Relaxed surfaces of VTe2 (C2/m)

Miller indices refer to the conventional cell with roughly a = 14.6 Å, b = 3.8 Å, c = 9.3 Å, beta = 109.4°. A slab's termination, or an adsorbate's site, needn't be the most stable one. Unless it was free, the lattice is the bulk crystal's, which may come from another functional.

A (20-1) slab with S added as an adsorbate (STe24V12, net moment 15.4 μB), relaxed in RPBE with the first 18 atoms held:
37
Lattice="7.5758 0 0 1.8939 9.6267 0 0 0 24.5235" pbc="T T F"
Te 1.893 0.999 4.654
Te 5.681 0.999 4.654
Te 3.788 4.131 4.688
Te 7.576 4.131 4.688
Te 1.894 7.392 4.916
Te 5.682 7.392 4.916
V 3.788 0.133 6.415
V 7.576 0.133 6.415
V 1.894 3.105 6.449
V 5.682 3.105 6.449
V 3.788 6.076 6.481
V 7.576 6.076 6.481
Te 3.788 8.443 7.98
Te 7.576 8.443 7.98
Te 3.788 2.078 8.209
Te 7.576 2.078 8.209
Te 1.895 5.21 8.243
Te 5.683 5.21 8.243
Te 5.682 7.696 13.691
Te 1.864 1.061 13.83
Te 5.705 1.157 13.786
Te 1.892 7.534 13.911
Te 7.594 4.412 14.035
Te 3.778 4.35 14.17
V 7.365 6.8 15.546
V 7.484 0.053 15.597
V 3.878 0.152 15.584
V 1.767 2.96 15.593
V 5.821 3.078 15.626
V 3.995 6.821 15.557
Te 1.898 5.474 16.947
Te 5.687 5.442 17.185
Te 3.779 2.253 17.313
Te 3.809 8.725 17.327
Te 7.585 2.161 17.449
Te 7.558 8.684 17.396
S 1.86 5.522 19.259

A (20-1) slab with H added as an adsorbate (HTe24V12, net moment 14.2 μB), relaxed in RPBE with the first 18 atoms held:
37
Lattice="7.5758 0 0 1.8939 9.6267 0 0 0 24.5235" pbc="T T F"
Te 1.893 0.999 4.654
Te 5.681 0.999 4.654
Te 3.788 4.131 4.688
Te 7.576 4.131 4.688
Te 1.894 7.392 4.916
Te 5.682 7.392 4.916
V 3.788 0.133 6.415
V 7.576 0.133 6.415
V 1.894 3.105 6.449
V 5.682 3.105 6.449
V 3.788 6.076 6.481
V 7.576 6.076 6.481
Te 3.788 8.443 7.98
Te 7.576 8.443 7.98
Te 3.788 2.078 8.209
Te 7.576 2.078 8.209
Te 1.895 5.21 8.243
Te 5.683 5.21 8.243
Te 1.642 1.199 13.673
Te 7.454 4.38 13.936
Te 5.5 7.642 14.08
Te 1.629 7.679 14.1
Te 5.43 1.158 14.243
Te 3.616 4.374 14.303
V 3.163 0.22 15.72
V 1.557 3.038 15.723
V 3.564 6.78 15.664
V 0.066 0.324 15.769
V 5.804 3.355 15.783
V 7.434 6.319 15.824
H 1.614 1.205 16.221
Te 7.331 8.739 17.147
Te 3.686 2.334 17.357
Te 1.78 5.381 17.372
Te 5.478 5.525 17.443
Te 3.533 8.632 17.618
Te 7.36 2.278 17.68
